Relaxed structures from a DFT study of benzotriazole adsorbed on bare NiAl(110)

They can include metastable forms and reference structures, such as a clean host or a free molecule. Learned potentials proposed many of the starting structures, and made any amorphous part.

A slab (Al32C6H5N3Ni32), relaxed in r2SCAN+rVV10 with the first 32 atoms held:
78
Lattice="11.4299 0 0 -5.7149 8.0822 0 0 0 27" pbc="T T F"
Al 1.429 0 5
Al 4.286 0 5
Al 7.144 0 5
Al 10.001 0 5
Ni 0 2.021 5
Ni 2.857 2.021 5
Ni 5.715 2.021 5
Ni 8.572 2.021 5
Al -1.429 4.041 5
Al 1.429 4.041 5
Al 4.286 4.041 5
Al 7.144 4.041 5
Ni -2.857 6.062 5
Ni 0 6.062 5
Ni 2.857 6.062 5
Ni 5.715 6.062 5
Ni 0 0 7.021
Ni 2.857 0 7.021
Ni 5.715 0 7.021
Ni 8.572 0 7.021
Al -1.429 2.021 7.021
Al 1.429 2.021 7.021
Al 4.286 2.021 7.021
Al 7.144 2.021 7.021
Ni -2.857 4.041 7.021
Ni 0 4.041 7.021
Ni 2.857 4.041 7.021
Ni 5.715 4.041 7.021
Al -4.286 6.062 7.021
Al -1.429 6.062 7.021
Al 1.429 6.062 7.021
Al 4.286 6.062 7.021
Al 7.134 0.001 9.022
Al 10.009 0.001 9.034
Ni 0.013 2.03 9.037
Ni 2.856 2.009 9.014
Ni 5.681 2.019 8.983
Al 1.458 4.041 9.008
Al 4.28 4.043 9.032
Ni 0.011 6.051 8.998
Ni 2.861 6.071 9.014
Ni 5.703 6.061 9.004
Al -4.279 8.074 9.028
Al -1.437 8.065 9.032
Ni 8.598 2.024 9.087
Al -1.447 4.035 9.097
Al 7.142 4.033 9.06
Ni -2.868 6.033 9.06
Ni 8.559 0.009 10.92
Ni 0.117 4.048 10.894
Ni 2.871 4.045 10.949
Ni 5.663 4.04 10.948
Ni -5.699 8.072 10.932
Ni -0.012 8.068 10.943
Al 7.06 1.985 11.022
Ni -2.851 8.063 10.951
Al 1.462 2 11.141
Al 4.275 2.009 11.139
Ni 8.466 4.097 11.109
Al -1.393 6.069 11.088
Al 1.444 6.076 11.146
Al 7.085 6.095 11.118
Al -1.343 1.961 11.195
Al 4.281 6.079 11.15
N 8.761 3.536 12.908
N 9.574 2.497 13.063
N 8.026 3.658 14.028
H 7.248 4.304 13.999
C 9.341 1.919 14.282
H 10.669 0.224 14.382
C 9.902 0.799 14.887
C 8.324 2.662 14.914
C 9.412 0.46 16.137
C 7.835 2.323 16.169
H 7.049 2.89 16.649
H 4.097 7.674 16.645
C 8.401 1.206 16.764
H 8.047 0.895 17.739

A slab (Al32C6H5N3Ni32), relaxed in r2SCAN+rVV10 with the first 32 atoms held:
78
Lattice="11.4299 0 0 -5.7149 8.0822 0 0 0 27" pbc="T T F"
Al 1.429 0 5
Al 4.286 0 5
Al 7.144 0 5
Al 10.001 0 5
Ni 0 2.021 5
Ni 2.857 2.021 5
Ni 5.715 2.021 5
Ni 8.572 2.021 5
Al -1.429 4.041 5
Al 1.429 4.041 5
Al 4.286 4.041 5
Al 7.144 4.041 5
Ni -2.857 6.062 5
Ni 0 6.062 5
Ni 2.857 6.062 5
Ni 5.715 6.062 5
Ni 0 0 7.021
Ni 2.857 0 7.021
Ni 5.715 0 7.021
Ni 8.572 0 7.021
Al -1.429 2.021 7.021
Al 1.429 2.021 7.021
Al 4.286 2.021 7.021
Al 7.144 2.021 7.021
Ni -2.857 4.041 7.021
Ni 0 4.041 7.021
Ni 2.857 4.041 7.021
Ni 5.715 4.041 7.021
Al -4.286 6.062 7.021
Al -1.429 6.062 7.021
Al 1.429 6.062 7.021
Al 4.286 6.062 7.021
Al 1.44 0.008 9.027
Al 4.283 0.02 9.032
Al 7.131 0 9.023
Al 10.005 0.003 9.034
Ni -0.009 2.023 9
Ni 5.729 2.033 9.004
Ni 8.57 2.012 9.016
Al -1.435 4.038 9.033
Al 7.173 4.042 9.009
Ni -2.854 6.073 9.014
Ni -0.035 6.065 8.987
Ni 5.727 6.055 9.031
Ni 2.85 2.052 9.061
Al 4.268 4.049 9.101
Al 1.428 4.052 9.063
Ni 2.882 6.061 9.089
Ni 0.02 0.011 10.928
Ni 5.7 0.016 10.944
Ni -2.843 4.041 10.949
Ni 5.833 4.041 10.896
Ni 2.844 8.073 10.92
Ni 2.866 0.021 10.952
Ni -0.049 4.036 10.951
Al 1.342 6.1 11.028
Al 1.375 1.988 11.117
Al 4.33 2.016 11.096
Al 9.988 2.003 11.142
Ni 2.75 3.985 11.116
Al -4.249 6.081 11.139
Al -1.434 6.074 11.146
Al 7.155 2.007 11.156
Al 4.374 6.119 11.189
N 3.044 4.569 12.917
N 3.869 5.598 13.061
H 1.523 3.833 14.019
N 2.309 4.469 14.04
C 3.647 6.191 14.274
H 4.994 7.872 14.346
C 2.622 5.469 14.916
C 4.224 7.312 14.863
C 3.743 7.673 16.109
C 2.142 5.83 16.169
H 9.868 0.462 16.603
H 1.348 5.281 16.658
C 2.724 6.947 16.748
H 2.376 7.276 17.719

A slab (Al32C6H5N3Ni32), relaxed in r2SCAN+rVV10 with the first 32 atoms held:
78
Lattice="11.4299 0 0 -5.7149 8.0822 0 0 0 27" pbc="T T F"
Al 1.429 0 5
Al 4.286 0 5
Al 7.144 0 5
Al 10.001 0 5
Ni 0 2.021 5
Ni 2.857 2.021 5
Ni 5.715 2.021 5
Ni 8.572 2.021 5
Al -1.429 4.041 5
Al 1.429 4.041 5
Al 4.286 4.041 5
Al 7.144 4.041 5
Ni -2.857 6.062 5
Ni 0 6.062 5
Ni 2.857 6.062 5
Ni 5.715 6.062 5
Ni 0 0 7.021
Ni 2.857 0 7.021
Ni 5.715 0 7.021
Ni 8.572 0 7.021
Al -1.429 2.021 7.021
Al 1.429 2.021 7.021
Al 4.286 2.021 7.021
Al 7.144 2.021 7.021
Ni -2.857 4.041 7.021
Ni 0 4.041 7.021
Ni 2.857 4.041 7.021
Ni 5.715 4.041 7.021
Al -4.286 6.062 7.021
Al -1.429 6.062 7.021
Al 1.429 6.062 7.021
Al 4.286 6.062 7.021
Al 1.446 0.011 9.023
Al 4.289 0.015 9.032
Al 7.128 0.007 9.022
Al 9.991 0.007 9.031
Ni -0.001 2.027 9.004
Ni 2.859 2.033 9.006
Ni 5.713 2.03 9.007
Ni 8.573 2.024 9
Al -1.415 4.039 9.011
Al 1.413 4.044 9.018
Al 7.147 4.049 9.045
Ni -2.842 6.059 9.017
Ni -0.01 6.069 9.018
Ni 2.843 6.062 9.026
Al 4.302 4.055 9.092
Ni 5.717 6.072 9.135
Ni 0.018 0.034 10.888
Ni 2.878 0.029 10.945
Ni 5.698 0.015 10.941
Ni 8.53 0.025 10.921
Ni -2.777 4.03 10.906
Ni -0.013 4.041 10.942
Ni 2.764 4.044 10.919
Ni 5.832 4.02 11.041
Al 1.423 2.023 11.141
Al 4.288 2.048 11.125
Al 7.164 2.005 11.11
Al 9.998 2.006 11.143
Al 1.393 6.082 11.136
Al -4.206 6.123 11.153
Al -1.426 6.07 11.155
Al 4.175 6.142 11.176
N 6.23 5.224 12.668
N 4.932 5.597 12.911
H 7.552 4.103 13.725
N 6.699 4.639 13.825
C 4.551 5.086 14.116
H 2.46 5.586 14.31
C 5.665 4.441 14.696
C 3.316 5.101 14.76
C 5.584 3.796 15.92
C 3.24 4.463 15.989
H 6.439 3.295 16.356
H 2.296 4.452 16.519
C 4.348 3.822 16.557
H 4.239 3.328 17.514

A slab (Al32C6H5N3Ni32), relaxed in r2SCAN+rVV10 with the first 32 atoms held:
78
Lattice="11.4299 0 0 -5.7149 8.0822 0 0 0 27" pbc="T T F"
Al 1.429 0 5
Al 4.286 0 5
Al 7.144 0 5
Al 10.001 0 5
Ni 0 2.021 5
Ni 2.857 2.021 5
Ni 5.715 2.021 5
Ni 8.572 2.021 5
Al -1.429 4.041 5
Al 1.429 4.041 5
Al 4.286 4.041 5
Al 7.144 4.041 5
Ni -2.857 6.062 5
Ni 0 6.062 5
Ni 2.857 6.062 5
Ni 5.715 6.062 5
Ni 0 0 7.021
Ni 2.857 0 7.021
Ni 5.715 0 7.021
Ni 8.572 0 7.021
Al -1.429 2.021 7.021
Al 1.429 2.021 7.021
Al 4.286 2.021 7.021
Al 7.144 2.021 7.021
Ni -2.857 4.041 7.021
Ni 0 4.041 7.021
Ni 2.857 4.041 7.021
Ni 5.715 4.041 7.021
Al -4.286 6.062 7.021
Al -1.429 6.062 7.021
Al 1.429 6.062 7.021
Al 4.286 6.062 7.021
Al 1.479 0.009 9
Al 4.286 0.001 9.013
Ni 5.703 2.046 9.008
Ni 2.893 2.053 8.993
Al -1.446 4.017 9.024
Al 1.429 4.044 9.025
Al 7.145 4.044 9.036
Al 4.304 4.069 9.023
Ni -2.845 6.04 9.009
Ni -0.031 6.033 8.999
Al 1.373 8.075 8.988
Al 10.003 0.001 9.131
Ni -0.008 2.009 9.057
Ni 8.566 1.979 9.089
Ni 2.862 6.076 9.059
Ni 5.72 6.106 9.093
Ni 2.935 0.013 10.938
Ni -0.035 3.988 10.922
Ni 2.893 4.095 10.92
Ni -0.072 8.071 10.938
Ni 0.304 0.035 10.998
Ni 8.578 4.005 10.954
Ni 5.714 4.079 10.953
Ni 2.548 8.069 10.976
Al 1.537 2.089 11.074
Al 4.3 2.056 11.149
Al 1.328 5.995 11.104
Al 10 1.993 11.204
Al 7.074 2.051 11.151
Al -4.215 6.041 11.156
Al -1.439 6.029 11.15
Al 4.299 6.079 11.21
N 3.769 7.54 12.397
N 10.496 0.55 12.461
N 3.266 7.322 13.732
C 10.821 0.637 13.83
H 2.342 7.747 13.808
H 1.07 1.99 13.887
C 0.37 1.389 14.456
C 4.206 7.957 14.579
C 0.433 1.356 15.848
C 4.265 7.92 15.958
H 1.2 1.928 16.354
H 3.563 7.321 16.524
C 10.967 0.593 16.59
H -0.389 0.577 17.67

A slab (Al32C6H5N3Ni32), relaxed in rev-vdW-DF2 with the first 32 atoms held:
78
Lattice="11.5225 0 0 -5.7612 8.1476 0 0 0 27.2187" pbc="T T F"
Al 1.441 0 5.04
Al 4.321 0 5.04
Al 7.202 0 5.04
Al 10.082 0 5.04
Ni 0 2.037 5.04
Ni 2.88 2.037 5.04
Ni 5.761 2.037 5.04
Ni 8.641 2.037 5.04
Al -1.441 4.074 5.04
Al 1.441 4.074 5.04
Al 4.321 4.074 5.04
Al 7.202 4.074 5.04
Ni -2.88 6.111 5.04
Ni 0 6.111 5.04
Ni 2.88 6.111 5.04
Ni 5.761 6.111 5.04
Ni 0 0 7.078
Ni 2.88 0 7.078
Ni 5.761 0 7.078
Ni 8.641 0 7.078
Al -1.441 2.037 7.078
Al 1.441 2.037 7.078
Al 4.321 2.037 7.078
Al 7.202 2.037 7.078
Ni -2.88 4.074 7.078
Ni 0 4.074 7.078
Ni 2.88 4.074 7.078
Ni 5.761 4.074 7.078
Al -4.321 6.111 7.078
Al -1.441 6.111 7.078
Al 1.441 6.111 7.078
Al 4.321 6.111 7.078
Al 7.19 -0.001 9.097
Al 10.091 0.001 9.107
Ni 0.016 2.047 9.104
Ni 2.88 2.025 9.083
Ni 5.725 2.034 9.051
Al 1.473 4.074 9.082
Al 4.316 4.077 9.107
Al 7.197 4.066 9.134
Ni -2.891 6.078 9.135
Ni 0.009 6.098 9.066
Ni 2.885 6.122 9.083
Ni 5.75 6.112 9.073
Al -4.312 8.14 9.103
Al -1.449 8.129 9.108
Ni 8.668 2.042 9.164
Al -1.46 4.066 9.176
Ni 8.63 0.007 11.008
Ni 0.123 4.083 10.983
Ni 2.898 4.077 11.043
Ni 5.705 4.072 11.044
Ni -5.745 8.136 11.022
Ni -2.873 8.128 11.044
Ni -0.016 8.131 11.037
Al 7.116 1.998 11.117
Al 1.473 2.016 11.243
Al 4.307 2.024 11.242
Ni 8.521 4.134 11.195
Al -1.404 6.114 11.188
Al 1.458 6.126 11.247
Al 7.14 6.146 11.22
Al -1.349 1.976 11.285
Al 4.314 6.129 11.252
N 8.83 3.559 13.006
N 9.645 2.509 13.158
N 8.088 3.671 14.136
H 7.298 4.316 14.108
C 9.406 1.919 14.376
H 10.737 0.211 14.464
C 9.963 0.786 14.975
C 8.383 2.659 15.013
C 9.464 0.431 16.223
C 7.885 2.303 16.267
H 4.102 7.697 16.725
H 7.092 2.87 16.753
C 8.447 1.173 16.855
H 8.084 0.849 17.831

A slab (Al32C6H5N3Ni32), relaxed in vdW-DF2 with the first 32 atoms held:
78
Lattice="11.7522 0 0 -5.8761 8.3101 0 0 0 27.7614" pbc="T T F"
Al 1.469 0 5.141
Al 4.407 0 5.141
Al 7.346 0 5.141
Al 10.283 0 5.141
Ni 0 2.078 5.141
Ni 2.938 2.078 5.141
Ni 5.876 2.078 5.141
Ni 8.814 2.078 5.141
Al -1.469 4.155 5.141
Al 1.469 4.155 5.141
Al 4.407 4.155 5.141
Al 7.346 4.155 5.141
Ni -2.938 6.233 5.141
Ni 0 6.233 5.141
Ni 2.938 6.233 5.141
Ni 5.876 6.233 5.141
Ni 0 0 7.219
Ni 2.938 0 7.219
Ni 5.876 0 7.219
Ni 8.814 0 7.219
Al -1.469 2.078 7.219
Al 1.469 2.078 7.219
Al 4.407 2.078 7.219
Al 7.346 2.078 7.219
Ni -2.938 4.155 7.219
Ni 0 4.155 7.219
Ni 2.938 4.155 7.219
Ni 5.876 4.155 7.219
Al -4.407 6.233 7.219
Al -1.469 6.233 7.219
Al 1.469 6.233 7.219
Al 4.407 6.233 7.219
Ni 5.842 2.071 9.219
Ni 0.009 6.216 9.231
Ni 5.864 6.236 9.242
Al 7.331 0 9.286
Al 10.291 -0.001 9.293
Ni 0.016 2.091 9.275
Ni 2.939 2.062 9.251
Al 7.334 4.146 9.332
Al 1.515 4.155 9.26
Al 4.404 4.157 9.295
Ni -2.951 6.194 9.31
Ni 2.943 6.248 9.252
Al -4.396 8.301 9.291
Al -1.477 8.289 9.297
Ni 8.841 2.09 9.357
Al -1.493 4.145 9.393
Ni 8.799 0.009 11.241
Ni 0.169 4.17 11.203
Ni 5.799 4.149 11.287
Ni 2.968 4.157 11.28
Ni -5.857 8.29 11.255
Ni -2.929 8.287 11.28
Ni -0.016 8.292 11.276
Al 7.244 2.04 11.353
Al -1.424 6.237 11.399
Al -1.356 1.99 11.503
Al 1.512 2.051 11.47
Al 4.389 2.058 11.477
Ni 8.636 4.249 11.452
Al 1.494 6.252 11.483
Al 4.394 6.253 11.484
Al 7.266 6.274 11.458
N 9.124 3.671 13.299
N -1.808 2.599 13.379
N 8.58 3.857 14.547
H 7.855 4.556 14.647
H 11.25 0.385 14.656
C 9.918 2.093 14.667
C 10.581 0.999 15.244
C 9.029 2.895 15.429
C 10.328 0.746 16.593
C 8.776 2.64 16.781
H 4.943 8.222 17.076
C 9.443 1.55 17.347
H 8.097 3.252 17.358
H 9.276 1.314 18.389
